Relaxed surfaces of AgIn3As2S2 (P-4m2)

Miller indices refer to the conventional cell with roughly a = 4.3 Å, c = 11.9 Å. A slab's termination, or an adsorbate's site, needn't be the most stable one. Unless it was free, the lattice is the bulk crystal's, which may come from another functional.

A (114) slab (5 Ag, 10 As, 15 In and 10 S atoms), relaxed in r2SCAN+rVV10:
40
Lattice="5.8909 0 0 0 16.6445 0 0 0 22.9055" pbc="T T F"
As 1.698 2.074 6.763
As 1.532 6.39 6.91
S 1.198 10.302 6.982
S 1.627 14.484 7.289
In 0.366 4.18 7.544
In 0.489 16.628 7.645
In 0.101 8.356 7.823
Ag 0.397 12.412 7.909
Ag 2.427 10.419 9.128
In 2.882 2.086 9.152
In 2.759 6.342 9.247
As 4.342 4.235 9.29
As 4.388 16.567 9.293
S 4.141 8.422 9.439
S 4.31 12.272 9.436
In 2.978 14.355 9.383
As 1.457 2.138 11.389
S 1.402 6.273 11.396
In 5.805 12.337 11.446
In 5.805 4.273 11.459
Ag 5.727 8.305 11.453
S 1.402 10.337 11.509
As 1.457 14.472 11.516
In 5.869 16.627 11.453
In 2.978 2.254 13.522
S 4.31 4.337 13.47
S 4.141 8.188 13.466
As 4.388 0.042 13.612
As 4.342 12.374 13.615
In 2.759 10.268 13.658
Ag 2.427 6.191 13.777
In 2.882 14.523 13.753
Ag 0.397 4.198 14.997
In 0.101 8.254 15.082
In 0.489 16.626 15.26
In 0.366 12.43 15.361
S 1.627 2.125 15.617
S 1.198 6.308 15.924
As 1.532 10.22 15.995
As 1.698 14.535 16.142

A (114) slab (8 Ag, 16 As, 24 In and 16 S atoms), relaxed in r2SCAN+rVV10 with the first 22 atoms held:
64
Lattice="5.8909 0 0 0 16.6445 0 0 0 29.1472" pbc="T T F"
As 1.473 2.111 11.501
In 0 4.235 11.544
S 1.473 6.246 11.475
In 2.945 10.29 13.442
Ag 2.945 6.22 13.533
S 4.418 8.278 13.511
As 4.418 12.413 13.485
In 2.945 14.542 13.533
As 4.418 0.026 13.582
In 2.945 2.15 13.625
S 4.418 4.162 13.555
In 0 8.205 15.522
S 1.473 2.077 15.636
Ag 0 4.135 15.614
S 1.473 6.193 15.592
As 1.473 10.328 15.566
In 0 12.457 15.614
In 0 0.065 15.706
As 1.473 14.586 15.662
In 2.945 6.12 17.603
As 4.418 8.244 17.646
S 4.418 4.109 17.672
As 1.772 2.13 6.841
S 1.199 10.298 6.918
As 1.569 6.385 6.972
S 1.685 14.534 7.181
In 0.546 0.021 7.635
In 0.386 4.19 7.624
In 0.143 8.366 7.847
Ag 0.48 12.46 7.799
Ag 2.539 10.468 8.983
In 2.905 2.107 9.261
In 2.801 6.337 9.303
S 4.389 12.288 9.337
In 3.057 14.373 9.26
As 4.44 16.598 9.276
As 4.392 4.244 9.397
S 4.17 8.436 9.453
In 0.012 12.324 11.35
Ag 5.833 8.269 11.359
S 1.496 10.314 11.385
As 1.497 14.48 11.36
In 0.003 16.616 11.453
In 2.948 10.384 17.694
S 4.441 0.041 17.762
Ag 2.887 2.086 17.788
As 4.442 12.52 17.788
In 2.958 14.675 17.797
S 1.225 1.919 19.694
As 1.446 6.111 19.75
In 5.746 4.018 19.844
S 1.443 14.712 19.81
In 5.851 8.248 19.886
As 1.495 10.402 19.871
In 0.112 12.627 19.887
Ag 5.485 16.532 20.164
In 3.089 1.989 21.301
Ag 3.425 14.539 21.348
In 3.332 6.165 21.524
In 3.491 10.334 21.513
S 4.63 12.465 21.966
S 4.145 0.057 22.229
As 4.515 3.97 22.175
As 4.717 8.225 22.307
